Relaxed point defects in RbTiWO5F (Ima2)

Each is one defect in a periodic cell, named by the atoms that it adds and removes. Nearby atoms may have rearranged, and its site needn't be the most stable one. Unless it was free, the lattice is the bulk crystal's, which may come from another functional.

One F vacancy (F7O40Rb8Ti8W8, charge -1), relaxed in r2SCAN:
71
Lattice="7.2438 0 -7.3702 7.2438 0 7.3702 7.2438 -10.1456 0" pbc="T T T"
W 10.867 -5.059 -6.689
F 12.743 -8.39 -6.538
F 9.05 -1.64 -6.354
O 11.263 -6.393 -5.252
O 10.399 -3.821 -5.199
Ti 12.585 -7.522 -4.732
Ti 9.054 -2.734 -4.622
O 11.344 -8.938 -4.225
O 14.017 -8.888 -4.168
O 7.717 -1.321 -4.083
O 10.392 -1.318 -4.089
Rb 9.054 -6.528 -3.196
Rb 12.675 -3.723 -3.139
W 14.481 -10.138 -2.935
W 18.11 -10.137 -2.936
F 12.598 -6.842 -2.853
W 3.615 -0.035 -2.918
O 16.297 -9.481 -2.781
O 5.432 -0.664 -2.797
F 9.059 -3.362 -2.736
O 11.285 -8.86 -1.52
O 14.001 -8.879 -1.462
O 18.597 -8.881 -1.464
O 3.155 -1.251 -1.429
O 7.694 -1.252 -1.421
O 10.413 -1.251 -1.425
Ti 12.648 -7.723 -1.047
Ti 9.053 -2.379 -1.005
O 13.962 -6.3 -0.56
O 6.808 -6.315 -0.462
O 11.304 -6.311 -0.459
O 14.982 -3.759 -0.545
O 7.74 -3.728 -0.302
O 10.369 -3.723 -0.296
Rb 9.054 -8.696 0.493
Rb 16.3 -8.732 0.463
Rb 5.479 -1.293 0.545
Rb 12.626 -1.298 0.537
W 14.481 -5.057 0.684
F 12.612 -8.389 0.833
O 16.298 -5.714 0.76
W 7.239 -5.094 0.833
W 10.866 -5.092 0.836
O 9.054 -5.752 0.938
O 5.421 -4.407 0.887
O 12.687 -4.404 0.892
F 9.055 -1.613 0.889
O 14.089 -6.392 2.12
O 6.739 -6.351 2.227
O 11.369 -6.353 2.227
O 14.955 -3.823 2.176
O 7.709 -3.896 2.384
O 10.399 -3.9 2.392
Ti 9.054 -2.647 2.523
Ti 12.767 -7.522 2.637
O 14.009 -8.94 3.142
O 11.336 -8.886 3.203
O 7.745 -1.4 3.31
O 10.368 -1.399 3.313
Rb 9.057 -6.468 4.133
Rb 12.679 -3.724 4.235
W 7.247 -0.039 4.45
O 16.298 -9.511 4.49
F 12.758 -6.84 4.515
O 5.432 -0.665 4.569
O 14.069 -8.863 5.846
O 7.711 -1.255 5.936
Ti 12.707 -7.724 6.32
Ti 9.056 -2.304 6.596
O 11.392 -6.302 6.809
O 10.367 -3.761 6.818

One F vacancy (F7O40Rb8Ti8W8, charge +2, atomic moments summing to 0.8 μB), loosely relaxed in r2SCAN:
71
Lattice="7.2438 0 -7.3702 7.2438 0 7.3702 7.2438 -10.1456 0" pbc="T T T"
W 10.866 -5.054 -6.675
F 12.695 -8.341 -6.54
F 9.077 -1.692 -6.345
O 11.291 -6.379 -5.227
O 10.4 -3.862 -5.159
Ti 12.644 -7.469 -4.751
Ti 9.061 -2.78 -4.612
O 11.325 -8.944 -4.213
O 14.003 -8.902 -4.202
O 7.718 -1.339 -4.147
O 10.402 -1.344 -4.135
Rb 9.056 -6.5 -3.139
Rb 12.715 -3.726 -3.073
W 7.244 -0.028 -3.004
W 10.854 -0.022 -2.995
W 10.883 -10.125 -2.914
O 16.299 -9.508 -2.863
F 12.611 -6.902 -2.85
O 5.435 -0.66 -2.811
F 9.065 -3.361 -2.735
O 11.306 -8.907 -1.493
O 14.023 -8.871 -1.501
O 18.579 -8.876 -1.496
O 7.698 -1.245 -1.475
O 10.411 -1.241 -1.465
O 3.143 -1.274 -1.437
Ti 12.718 -7.762 -1.065
Ti 9.054 -2.339 -1.028
O 6.812 -6.301 -0.542
O 11.297 -6.289 -0.541
O 13.946 -6.3 -0.523
O 14.968 -3.771 -0.519
O 7.741 -3.696 -0.286
O 10.363 -3.678 -0.244
Rb 16.298 -8.677 0.514
Rb 5.445 -1.29 0.54
Rb 9.042 -8.762 0.621
Rb 12.644 -1.286 0.569
W 7.238 -5.123 0.725
W 10.863 -5.129 0.736
W 14.477 -5.049 0.698
F 12.662 -8.341 0.829
O 16.296 -5.699 0.775
O 9.054 -5.767 0.866
O 5.456 -4.407 0.914
O 12.653 -4.406 0.926
F 9.024 -1.52 0.857
O 14.063 -6.38 2.145
O 6.764 -6.339 2.206
O 11.347 -6.345 2.208
O 14.961 -3.857 2.209
O 7.895 -3.92 2.411
O 10.2 -3.934 2.454
Ti 9.058 -2.444 2.503
Ti 12.714 -7.476 2.62
O 14.032 -8.961 3.155
O 11.355 -8.904 3.173
O 10.415 -1.413 3.298
O 7.723 -1.447 3.366
Rb 9.051 -6.473 4.175
Rb 12.644 -3.73 4.309
W 14.458 -10.131 4.47
O 16.3 -9.559 4.501
F 12.742 -6.905 4.519
O 5.433 -0.663 4.567
O 14.054 -8.897 5.875
O 7.712 -1.24 5.987
Ti 12.639 -7.759 6.308
Ti 9.048 -2.254 6.602
O 11.406 -6.304 6.844
O 10.379 -3.773 6.856

One O vacancy (F8O39Rb8Ti8W8, charge +2), loosely relaxed in r2SCAN:
71
Lattice="7.2438 0 -7.3702 7.2438 0 7.3702 7.2438 -10.1456 0" pbc="T T T"
W 10.839 -5.114 -6.709
F 12.863 -8.267 -6.542
F 9.063 -1.859 -6.47
O 11.321 -6.395 -5.211
O 10.371 -3.899 -5.135
Ti 12.637 -7.485 -4.707
Ti 9.108 -2.742 -4.656
O 11.419 -8.872 -4.169
O 14.083 -8.836 -4.166
O 7.727 -1.277 -4.168
O 10.392 -1.352 -4.144
Rb 8.974 -6.494 -3.13
W 7.245 -0.017 -2.978
W 10.84 -0.036 -2.961
W 10.902 -10.017 -2.769
O 16.332 -9.514 -2.799
F 12.708 -6.841 -2.842
O 5.471 -0.6 -2.758
Rb 12.39 -3.778 -2.684
F 8.982 -3.293 -2.727
O 18.634 -8.994 -1.451
O 11.31 -8.825 -1.478
O 14.065 -8.837 -1.479
O 10.442 -1.316 -1.476
O 3.163 -1.229 -1.482
O 7.722 -1.241 -1.437
Ti 12.842 -7.645 -1.017
Ti 9.063 -2.33 -0.929
O 6.768 -6.201 -0.795
O 18.547 -6.417 -0.509
O 11.326 -6.319 -0.545
O 13.983 -6.289 -0.472
O 10.339 -3.817 -0.468
O 14.897 -3.739 -0.436
O 7.76 -3.57 0.184
Rb 16.295 -8.728 0.587
W 7.183 -5.238 0.638
O 8.983 -5.846 0.741
W 10.807 -5.13 0.7
Rb 5.483 -1.411 0.667
Rb 12.691 -1.218 0.669
Rb 9.147 -8.931 0.784
F 12.653 -8.346 0.825
W 14.458 -4.982 0.824
O 5.396 -4.466 0.805
O 16.246 -5.699 0.853
O 12.592 -4.424 0.916
F 9.298 -1.559 0.922
O 11.248 -6.384 2.177
O 13.972 -6.35 2.2
O 6.802 -6.154 2.212
O 10.108 -3.915 2.193
O 14.9 -3.843 2.276
Ti 12.629 -7.481 2.607
Ti 9.366 -2.378 2.721
O 14.005 -8.951 3.107
O 7.703 -1.426 3.128
O 11.33 -8.938 3.185
O 10.69 -1.352 3.215
Rb 12.567 -3.715 4.229
Rb 9.072 -6.405 4.342
W 7.202 -0.071 4.318
O 16.33 -9.59 4.386
F 12.579 -6.935 4.503
F 9.061 -3.216 4.536
O 5.454 -0.705 4.503
O 14.078 -8.878 5.766
O 7.725 -1.229 5.866
Ti 12.692 -7.827 6.262
Ti 9.018 -2.378 6.343
O 10.357 -3.825 6.854

One Ti vacancy (F8O40Rb8Ti7W8, charge -4), relaxed in r2SCAN:
71
Lattice="7.2438 0 -7.3702 7.2438 0 7.3702 7.2438 -10.1456 0" pbc="T T T"
W 10.88 -5.057 -6.583
F 9.056 -1.798 -6.389
O 11.318 -6.388 -5.163
O 7.715 -3.891 -5.002
O 10.399 -3.888 -5.005
Ti 12.663 -7.572 -4.804
Ti 9.056 -2.706 -4.567
O 13.946 -9.022 -4.296
O 11.331 -8.915 -4.178
O 7.702 -1.345 -4.065
O 10.407 -1.346 -4.063
Rb 12.729 -3.597 -3.155
Rb 9.056 -6.366 -3.136
W 3.63 -0.134 -3.022
W 14.479 -10.097 -2.906
W 18.124 -10.101 -2.903
O 16.298 -9.455 -2.919
F 12.767 -6.835 -2.928
F 9.059 -3.263 -2.659
O 5.464 -0.649 -2.667
O 14.085 -8.763 -1.597
O 18.509 -8.763 -1.597
O 11.317 -8.815 -1.511
O 3.161 -1.211 -1.428
O 7.71 -1.157 -1.409
O 10.398 -1.155 -1.405
Ti 12.575 -7.637 -1.097
Ti 9.053 -2.231 -0.79
O 6.666 -6.268 -0.575
O 11.444 -6.266 -0.573
O 14.098 -6.282 -0.498
O 3.176 -3.686 -0.323
O 14.929 -3.686 -0.319
O 7.695 -3.635 -0.306
O 10.414 -3.631 -0.298
Rb 16.3 -8.669 0.405
Rb 9.055 -8.735 0.533
O 9.056 -5.785 0.632
Rb 5.497 -1.299 0.581
Rb 12.61 -1.305 0.588
F 12.838 -8.432 0.758
F 19.756 -8.432 0.757
W 14.478 -5.062 0.79
O 16.299 -5.699 0.921
W 7.301 -5.004 0.853
W 10.814 -5.001 0.856
O 5.417 -4.428 0.943
O 12.694 -4.43 0.949
F 9.047 -1.43 0.873
O 6.825 -6.632 1.996
O 11.281 -6.634 1.997
O 14.033 -6.391 2.209
O 7.615 -4.259 2.404
O 10.494 -4.263 2.409
Ti 12.685 -7.573 2.568
O 11.406 -9.025 3.075
O 14.02 -8.918 3.19
O 7.372 -1.406 3.177
O 10.739 -1.402 3.169
Rb 9.052 -6.169 4.176
Rb 12.632 -3.6 4.217
W 7.241 -0.13 4.349
O 16.299 -9.638 4.412
F 12.585 -6.836 4.442
O 5.402 -0.65 4.705
F 9.047 -3.372 4.814
O 14.034 -8.814 5.857
O 7.702 -1.205 5.949
Ti 12.776 -7.637 6.274
Ti 9.051 -2.384 6.367
O 11.255 -6.282 6.873

One interstitial F atom (F9O40Rb8Ti8W8, charge +1), loosely relaxed in r2SCAN:
73
Lattice="7.2438 0 -7.3702 7.2438 0 7.3702 7.2438 -10.1456 0" pbc="T T T"
F 12.621 -8.318 -6.587
W 10.967 -5.005 -6.645
F 9.083 -1.812 -6.384
O 11.273 -6.347 -5.259
O 10.414 -3.858 -5.107
Ti 12.459 -7.63 -4.723
Ti 9.062 -2.766 -4.61
O 13.988 -8.865 -4.31
O 11.27 -8.86 -4.198
O 7.713 -1.291 -4.186
O 10.422 -1.348 -4.063
W 14.602 -10.057 -3.075
Rb 9.121 -6.492 -2.99
Rb 12.834 -3.836 -2.966
O 16.318 -9.444 -2.948
F 12.641 -6.845 -2.908
O 5.45 -0.614 -2.874
Rb 5.58 -3.791 -2.793
W 3.683 -0.169 -2.826
W 10.92 -0.171 -2.785
F 9.052 -3.219 -2.674
O 14.052 -8.771 -1.607
O 18.531 -8.766 -1.558
O 11.325 -8.82 -1.536
O 7.589 -1.134 -1.513
O 3.142 -1.223 -1.444
O 10.281 -1.084 -1.349
Ti 12.708 -7.722 -1.117
Ti 8.735 -2.336 -0.868
O 6.803 -6.245 -0.577
O 11.327 -6.164 -0.628
O 13.98 -6.241 -0.534
O 3.118 -3.707 -0.441
O 7.614 -3.669 -0.397
O 10.391 -3.5 -0.364
O 14.858 -3.671 -0.302
Rb 9.056 -8.902 0.683
Rb 16.393 -8.817 0.735
F 12.707 -8.371 0.781
O 16.314 -5.716 0.776
O 9.086 -5.643 0.85
W 7.265 -5.201 0.819
Rb 12.751 -1.425 0.828
Rb 5.435 -1.345 0.845
W 11.001 -5.232 0.86
W 14.536 -5.246 0.892
O 5.453 -4.358 0.887
O 12.671 -4.463 1.031
F 8.687 -1.58 0.959
O 10.416 -3.314 1.098
O 11.29 -6.498 2.101
O 6.744 -6.327 2.141
O 14.052 -6.45 2.171
O 7.75 -3.817 2.242
O 14.979 -3.916 2.335
Ti 12.658 -7.835 2.693
Ti 9.047 -2.708 2.695
O 11.358 -8.967 3.16
O 14.031 -8.973 3.158
F 10.339 -4.115 3.176
O 10.408 -1.306 3.202
O 7.733 -1.36 3.349
F 12.658 -6.883 4.437
O 16.316 -9.481 4.523
Rb 9.177 -6.436 4.524
W 7.379 -0.027 4.539
F 8.758 -3.182 4.694
O 5.447 -0.673 4.661
O 14.03 -8.782 5.828
O 7.708 -1.103 6.065
Ti 12.65 -7.698 6.266
Ti 8.873 -2.521 6.509
O 11.392 -6.213 6.801

One interstitial F atom (F9O40Rb8Ti8W8, charge -1), loosely relaxed in r2SCAN:
73
Lattice="7.2438 0 -7.3702 7.2438 0 7.3702 7.2438 -10.1456 0" pbc="T T T"
W 10.896 -5.162 -6.545
F 8.96 -1.752 -6.472
F 14.137 -8.595 -6.206
O 11.399 -6.332 -5.243
O 10.36 -3.818 -5.1
Ti 12.965 -7.71 -4.961
Ti 9.03 -2.687 -4.697
O 11.434 -8.867 -4.173
O 10.323 -1.243 -4.215
O 7.645 -1.265 -4.101
O 13.999 -8.766 -3.818
Rb 12.732 -3.905 -3.151
Rb 9.221 -6.467 -3.145
W 10.957 -10.121 -2.963
W 18.191 -10.14 -3.032
O 16.302 -9.507 -2.794
F 12.652 -6.85 -2.796
F 9.046 -3.271 -2.789
W 7.337 -0.058 -2.785
O 5.426 -0.68 -2.738
O 18.488 -8.811 -1.629
O 11.314 -8.843 -1.5
O 10.455 -1.257 -1.491
O 7.747 -1.255 -1.377
O 3.141 -1.163 -1.426
O 14.024 -8.955 -1.258
Ti 12.714 -7.736 -1.094
Ti 9.21 -2.436 -0.983
O 11.308 -6.35 -0.464
O 14.006 -6.298 -0.51
O 7.721 -3.799 -0.47
O 14.923 -3.723 -0.498
O 6.657 -6.337 -0.4
O 10.387 -3.792 -0.42
O 3.149 -3.663 -0.389
Rb 16.317 -8.881 0.611
Rb 5.523 -1.367 0.597
Rb 12.91 -1.249 0.626
Rb 9.5 -8.923 0.654
F 19.169 -8.348 0.743
W 7.21 -5.039 0.746
W 14.464 -5.009 0.695
W 10.859 -5.168 0.82
F 12.632 -8.278 0.873
O 9.021 -5.726 0.894
O 16.277 -5.671 0.856
O 12.655 -4.411 0.863
O 5.412 -4.345 0.885
F 9.114 -1.781 0.893
O 11.337 -6.294 2.244
O 14.05 -6.296 2.203
O 7.688 -3.768 2.22
O 14.895 -3.781 2.208
O 6.759 -6.23 2.319
O 10.398 -3.813 2.262
Ti 12.814 -7.502 2.675
Ti 9.074 -2.686 2.674
O 11.321 -8.869 3.104
O 14.018 -8.815 3.217
O 10.378 -1.257 3.241
O 7.704 -1.22 3.152
Rb 9.07 -6.508 4.287
Rb 12.671 -3.794 4.267
O 16.313 -9.427 4.51
O 5.426 -0.653 4.478
W 7.357 -0.03 4.471
F 12.682 -6.835 4.552
F 9.056 -3.247 4.586
O 13.92 -8.874 5.855
O 7.711 -1.188 5.865
Ti 12.613 -7.767 6.337
Ti 9.196 -2.431 6.404
O 11.274 -6.195 6.767

One interstitial F atom (F9O40Rb8Ti8W8, charge +2, atomic moments summing to 0.8 μB), loosely relaxed in r2SCAN:
73
Lattice="7.2438 0 -7.3702 7.2438 0 7.3702 7.2438 -10.1456 0" pbc="T T T"
F 9.117 -1.801 -6.575
F 12.622 -8.302 -6.435
W 10.93 -4.978 -6.442
O 10.305 -3.778 -5.153
O 11.298 -6.262 -5.12
Ti 8.892 -2.549 -4.762
Ti 12.508 -7.611 -4.571
O 7.744 -1.056 -4.337
O 11.278 -8.798 -4.101
O 14.031 -8.699 -4.121
O 10.405 -1.306 -4.126
W 14.643 -10.009 -2.962
Rb 12.997 -3.847 -2.98
F 8.568 -3.148 -2.955
O 16.371 -9.439 -2.864
Rb 9.084 -6.506 -2.853
O 5.494 -0.621 -2.937
W 3.724 -0.203 -2.823
W 10.972 -0.192 -2.805
F 12.553 -6.846 -2.735
Rb 16.318 -6.47 -2.555
Rb 5.488 -3.825 -2.646
O 14.078 -8.813 -1.488
O 18.57 -8.847 -1.471
O 10.356 -3.893 -1.523
O 3.225 -1.384 -1.546
O 7.638 -1.166 -1.547
O 11.377 -8.96 -1.429
O 10.361 -1.224 -1.42
Ti 8.816 -2.471 -1.062
Ti 12.68 -7.8 -0.988
O 13.926 -6.285 -0.485
O 14.915 -3.829 -0.529
O 7.698 -3.744 -0.466
O 6.781 -6.278 -0.434
O 18.561 -6.316 -0.415
O 11.253 -6.444 -0.293
O 10.394 -3.655 -0.221
F 8.903 -1.681 0.833
Rb 16.428 -8.884 0.927
F 12.743 -8.354 0.927
O 16.269 -5.728 0.876
W 7.248 -5.156 0.91
W 14.505 -5.226 0.871
O 5.418 -4.341 0.88
Rb 12.688 -1.436 0.929
Rb 5.492 -1.305 0.921
Rb 9.125 -8.918 0.987
O 9.079 -5.62 0.989
O 12.581 -4.441 0.953
W 10.988 -5.346 1.074
O 14.848 -3.681 2.061
O 14.009 -6.32 2.246
O 7.656 -3.67 2.163
O 6.722 -6.206 2.286
F 10.405 -3.727 2.268
O 11.292 -6.374 2.478
Ti 8.824 -2.386 2.671
Ti 12.771 -7.802 2.844
O 10.384 -1.192 3.12
O 11.423 -8.944 3.225
O 14.139 -8.845 3.311
O 7.667 -1.199 3.276
F 9.003 -3.253 4.49
F 12.738 -6.901 4.616
O 16.358 -9.498 4.68
O 5.49 -0.667 4.657
W 14.629 -10.06 4.803
O 14.041 -8.849 6.024
O 7.741 -1.27 5.973
Ti 12.506 -7.625 6.446
Ti 8.992 -2.706 6.385
O 10.376 -3.853 6.869

One interstitial O atom (F8O41Rb8Ti8W8, charge -2), loosely relaxed in r2SCAN:
73
Lattice="7.2438 0 -7.3702 7.2438 0 7.3702 7.2438 -10.1456 0" pbc="T T T"
W 10.934 -5.074 -6.673
F 9.122 -1.775 -6.514
O 11.336 -6.36 -5.215
O 10.428 -3.855 -5.157
Ti 12.758 -7.467 -4.871
O 13.978 -5.922 -4.727
Ti 9.19 -2.62 -4.697
O 14.052 -8.818 -4.182
O 7.734 -1.232 -4.229
O 11.399 -8.821 -4.061
O 10.408 -1.308 -4.135
Rb 12.809 -3.771 -3.12
W 14.622 -10.103 -2.988
Rb 9.22 -6.446 -3.008
W 3.748 -0.063 -2.949
O 16.345 -9.459 -2.846
F 12.623 -6.903 -2.807
F 9.006 -3.307 -2.818
O 5.495 -0.68 -2.848
W 10.996 -0.061 -2.721
O 18.656 -8.849 -1.579
O 14.077 -8.867 -1.486
O 3.149 -1.301 -1.529
O 7.713 -1.238 -1.524
O 11.371 -8.954 -1.394
O 10.411 -1.243 -1.449
Ti 12.713 -7.763 -1.057
O 6.763 -5.955 -0.964
Ti 8.871 -2.554 -0.965
O 11.296 -6.35 -0.485
O 13.991 -6.296 -0.478
O 10.356 -3.799 -0.48
O 14.954 -3.765 -0.448
O 7.681 -3.735 -0.393
Rb 5.421 -1.391 0.497
Rb 16.492 -8.864 0.647
Rb 9.254 -8.89 0.721
W 10.96 -5.044 0.73
Rb 12.782 -1.406 0.733
F 19.358 -8.687 0.844
O 8.986 -5.76 0.839
W 7.218 -5.342 0.831
O 5.434 -4.434 0.814
F 12.719 -8.327 0.871
O 6.624 -7.271 0.867
O 16.314 -5.782 0.854
W 14.564 -5.146 0.86
O 12.654 -4.378 0.851
F 9.078 -1.746 0.854
O 7.697 -3.743 2.067
O 11.257 -6.344 2.184
O 13.967 -6.266 2.222
O 10.376 -3.852 2.23
O 14.978 -3.778 2.183
Ti 9.024 -2.702 2.617
Ti 12.501 -7.589 2.727
O 11.336 -8.92 3.128
O 14.046 -8.808 3.221
O 7.751 -1.229 3.206
O 10.421 -1.241 3.152
W 14.613 -10.067 4.412
Rb 12.92 -3.912 4.39
O 16.348 -9.449 4.545
F 12.595 -6.912 4.536
Rb 9.078 -6.408 4.501
F 8.955 -3.293 4.528
O 5.5 -0.663 4.541
O 14.075 -8.839 5.924
O 7.7 -1.207 5.909
Ti 8.964 -2.437 6.344
Ti 12.915 -7.605 6.545
O 11.322 -6.368 6.849
O 10.374 -3.809 6.875

One interstitial O atom (F8O41Rb8Ti8W8, charge -1, atomic moments summing to 0.9 μB), loosely relaxed in r2SCAN:
73
Lattice="7.2438 0 -7.3702 7.2438 0 7.3702 7.2438 -10.1456 0" pbc="T T T"
W 10.943 -5.034 -6.666
F 9.117 -1.779 -6.505
O 11.344 -6.332 -5.172
O 10.443 -3.835 -5.158
Ti 12.553 -7.618 -4.821
Ti 9.178 -2.616 -4.687
O 14.042 -8.839 -4.214
O 7.738 -1.246 -4.204
O 11.35 -8.857 -4.108
O 10.413 -1.302 -4.116
Rb 12.746 -3.818 -3.081
W 14.637 -10.073 -3.002
Rb 9.153 -6.457 -3.035
O 16.347 -9.447 -2.85
F 12.656 -6.925 -2.864
W 3.734 -0.152 -2.877
F 9.039 -3.286 -2.806
O 5.492 -0.673 -2.849
W 11.012 -0.065 -2.729
O 18.653 -8.825 -1.596
O 14.077 -8.86 -1.505
O 3.158 -1.274 -1.498
O 7.711 -1.224 -1.509
O 11.375 -8.918 -1.437
O 10.4 -1.213 -1.426
Ti 12.715 -7.754 -1.071
O 6.765 -5.978 -1.011
Ti 8.893 -2.493 -0.976
O 11.342 -6.303 -0.54
O 14.016 -6.285 -0.476
O 10.39 -3.751 -0.469
O 7.696 -3.734 -0.429
O 14.942 -3.748 -0.433
Rb 16.443 -8.874 0.594
Rb 5.456 -1.38 0.619
Rb 9.207 -8.863 0.723
O 9.014 -5.76 0.733
W 7.262 -5.296 0.712
W 10.98 -5.029 0.699
Rb 12.76 -1.415 0.724
F 19.349 -8.705 0.824
O 5.452 -4.442 0.828
F 12.729 -8.322 0.854
O 16.327 -5.768 0.872
W 14.568 -5.182 0.897
O 12.675 -4.378 0.876
F 9.063 -1.753 0.873
O 6.556 -7.18 0.955
O 11.255 -6.364 2.14
O 7.669 -3.768 2.077
O 13.977 -6.287 2.235
O 10.353 -3.873 2.223
O 14.996 -3.789 2.195
O 6.937 -5.965 2.564
Ti 9.018 -2.724 2.623
Ti 12.479 -7.601 2.716
O 11.33 -8.935 3.12
O 14.034 -8.805 3.24
O 10.414 -1.285 3.187
O 7.734 -1.232 3.211
W 14.626 -10.063 4.412
Rb 12.913 -3.847 4.363
O 16.35 -9.455 4.545
F 12.551 -6.907 4.525
Rb 9.256 -6.441 4.519
F 8.953 -3.279 4.542
O 5.502 -0.669 4.57
O 7.705 -1.2 5.919
O 14.071 -8.827 5.95
Ti 8.894 -2.477 6.378
Ti 12.887 -7.61 6.54
O 11.323 -6.365 6.893
O 10.388 -3.797 6.866

One interstitial Rb atom (F8O40Rb9Ti8W8, charge +1), loosely relaxed in r2SCAN:
73
Lattice="7.2438 0 -7.3702 7.2438 0 7.3702 7.2438 -10.1456 0" pbc="T T T"
W 10.843 -5.099 -6.62
F 12.679 -8.339 -6.491
F 9.097 -1.792 -6.492
O 11.313 -6.323 -5.142
O 10.427 -3.833 -5.128
Ti 12.673 -7.445 -4.714
Ti 9.067 -2.715 -4.713
O 11.32 -8.839 -4.201
O 14.031 -8.836 -4.2
O 7.735 -1.263 -4.206
O 10.379 -1.273 -4.105
Rb 9.062 -6.422 -3.134
W 10.842 -10.129 -3.017
W 14.494 -10.133 -3.018
Rb 12.67 -3.857 -2.964
W 18.085 -10.121 -2.908
O 5.432 -0.625 -2.93
O 16.295 -9.455 -2.83
F 12.671 -6.889 -2.809
F 9.03 -3.28 -2.809
O 11.328 -8.933 -1.482
O 14.026 -8.93 -1.483
O 3.119 -1.243 -1.527
O 7.744 -1.245 -1.529
O 18.566 -8.881 -1.444
O 10.42 -1.229 -1.425
Rb 5.43 -2.538 -1.065
Ti 12.675 -7.826 -1.046
Ti 9.071 -2.371 -1.022
O 11.331 -6.382 -0.51
O 14.018 -6.376 -0.515
O 6.766 -6.345 -0.476
O 10.401 -3.817 -0.535
O 14.943 -3.809 -0.533
O 7.754 -3.8 -0.442
Rb 9.044 -8.8 0.534
Rb 16.306 -8.797 0.536
Rb 12.671 -1.289 0.576
W 10.85 -5.1 0.667
W 14.484 -5.093 0.665
W 7.248 -5.095 0.752
O 12.672 -4.435 0.814
F 12.68 -8.336 0.874
O 9.058 -5.753 0.853
O 16.285 -5.75 0.852
O 5.428 -4.447 0.861
F 9.016 -1.793 0.877
Rb 5.43 -0.866 1.63
O 6.788 -6.318 2.231
O 11.329 -6.315 2.207
O 14.017 -6.311 2.205
O 7.68 -3.83 2.243
O 10.375 -3.819 2.154
O 14.974 -3.815 2.153
Ti 12.675 -7.443 2.659
Ti 9.04 -2.715 2.656
O 11.343 -8.872 3.214
O 14.008 -8.87 3.214
O 10.379 -1.267 3.166
O 7.733 -1.269 3.263
Rb 12.674 -4.092 3.613
Rb 9.036 -6.42 4.236
W 14.494 -10.125 4.461
O 16.299 -9.455 4.539
F 12.674 -6.859 4.561
F 9.075 -3.276 4.562
O 5.432 -0.633 4.554
O 14.034 -8.875 5.924
O 7.687 -1.225 5.947
Ti 9.034 -2.368 6.349
Ti 12.676 -7.752 6.355
O 11.339 -6.349 6.896
O 10.348 -3.803 6.925

One interstitial Ti atom (F8O40Rb8Ti9W8, charge +4), loosely relaxed in r2SCAN:
73
Lattice="7.2438 0 -7.3702 7.2438 0 7.3702 7.2438 -10.1456 0" pbc="T T T"
F 9.15 -1.825 -6.66
F 12.704 -8.76 -6.221
W 10.673 -5.094 -6.152
O 10.463 -3.647 -5.166
O 11.391 -6.234 -4.956
Ti 8.932 -2.293 -4.759
Ti 12.848 -7.624 -4.537
O 10.406 -1.094 -4.275
O 7.729 -1.103 -4.245
O 11.359 -8.782 -4.039
O 14.172 -8.729 -4
F 9.017 -3.188 -2.991
W 18.05 -10.061 -2.913
Rb 16.07 -6.38 -2.803
Rb 12.568 -3.713 -2.836
O 5.463 -0.571 -2.85
W 14.418 -10.114 -2.667
W 10.836 -9.981 -2.738
O 16.334 -9.468 -2.672
F 12.876 -6.85 -2.732
Rb 8.917 -6.366 -2.726
O 3.26 -1.402 -1.613
O 10.433 -1.366 -1.584
O 7.699 -1.341 -1.542
O 18.767 -9.077 -1.36
O 11.372 -8.953 -1.332
O 14.04 -8.937 -1.323
Ti 9.131 -2.52 -1.138
O 6.452 -6.39 -0.895
Ti 12.731 -7.562 -0.844
O 10.343 -3.918 -0.688
O 11.374 -6.354 -0.578
O 7.663 -3.912 -0.623
O 15.062 -3.932 -0.565
O 18.476 -6.74 -0.289
O 14.081 -6.412 -0.337
Rb 12.719 -1.414 0.376
O 5.361 -4.583 0.598
O 8.978 -5.821 0.672
W 10.724 -5.087 0.702
O 12.628 -4.379 0.742
F 9.049 -1.841 0.737
Rb 5.38 -1.342 0.71
W 7.264 -4.969 0.808
W 14.389 -4.923 0.807
Rb 16.372 -8.844 0.878
F 12.72 -8.272 1.013
Rb 9.16 -8.833 1.066
O 16.245 -5.756 1.115
O 6.718 -6.504 1.867
O 11.224 -6.364 2.026
O 10.321 -3.807 1.997
O 7.616 -3.847 2.12
O 14.947 -3.632 2.064
O 13.915 -6.121 2.338
Ti 9.213 -2.365 2.626
Ti 12.621 -7.302 2.744
O 7.756 -1.132 3.049
O 10.456 -1.234 3.11
O 11.351 -8.687 3.398
O 13.975 -8.648 3.492
Rb 12.67 -3.235 3.713
F 12.057 -6.065 4.413
F 9.14 -3.314 4.366
W 7.166 -0.013 4.398
O 5.467 -0.678 4.459
O 16.319 -9.52 4.58
O 7.787 -1.461 5.705
O 14.179 -9.175 6.133
Ti 12.056 -5.447 6.235
Ti 9.105 -2.518 6.191
O 10.581 -4.275 6.701
Ti 12.865 -8.133 6.756
